Crystal record: Ca2Cu3Ga (Cm)

This crystal was built from Ca2Au3Ga (Cm; itself a constructed crystal) by replacing Au by Cu.

The DFT code relaxed the cell in r2SCAN, with the DFT code's soft PAW datasets, plane waves to 500 eV, Gaussian smearing of 0.1 eV. A copy was also relaxed with the hybrid HSE06.

Computing times, on virtual CPUs of a shared AMD EPYC server
Method | k-points | One run
r2SCAN | 10×10×7 | 2.4 min on 1 CPU
r2SCAN+SOC | 10×10×7 | 5.6 min on 16 CPUs
HSE06 | 8×8×6 | 1.9 min on 8 CPUs
One run is the wall time to compute the 6-atom cell from scratch, at fixed geometry with those k-points, plus any analysis of its bands, orbitals and charges, which differs between methods.

The plasma energy is the unscreened one, from the bands' slopes on the Fermi surface, which was sampled on a fine grid of its own, and not on the k-mesh. It is not the plasmon's energy, which is shifted by transitions between bands. Among metals that have been measured, Drude fits to optical data mostly come within 10% of such values for simple and noble metals. They are up to about 40% lower for transition metals and their compounds, and lower still for strongly correlated ones. The mean over directions is a root mean square. The resistivity is only the part that phonons cause in a perfect, ordered crystal, by the Boltzmann equation with harmonic phonons and no thermal expansion. In tests, half of 74 compounds measured 1.1 to 2 times r2SCAN's value, or 1.2 to 2.1 times PBEsol's, in part from their defects. A quarter measured more, carbides often several times as much, and a few about a third less than was computed. The mean over directions is the inverse of the mean conductivity, and is near a polycrystal's value. HSE06 tends to make a metal's bands too wide and its moments too large, so a GGA is often nearer to measurement.

The crystal is monoclinic (Cm). Its primitive cell in fractional coordinates:
a, b, c = 5.454, 5.454, 7.121 Å; α, β, γ = 129.1°, 129.1°, 47.41°
Ca 0.0091 0.0091 0.009
Ca 0.8974 0.8974 0.397
Ga 0.2851 0.2851 0.6054
Cu 0.616 0.616 0.4353
Cu 0.617 0.617 0.8011
Cu 0.2949 0.2949 0.9756

Property | Method and value
Formation energy (eV/atom) | r2SCAN gives −0.218, HSE06 gives −0.208
Volume per atom (Å³) | r2SCAN gives 18.84, HSE06 gives 19.80
Resistivity from phonons at 300 K (mean over directions), in μΩ cm | r2SCAN gives 35.0
Drude plasma energy (mean over directions), in eV | r2SCAN gives 3.73

It has no band gap in r2SCAN. It has none in HSE06 either.

At 0 K, r2SCAN finds no imaginary vibration in a supercell of 108 atoms.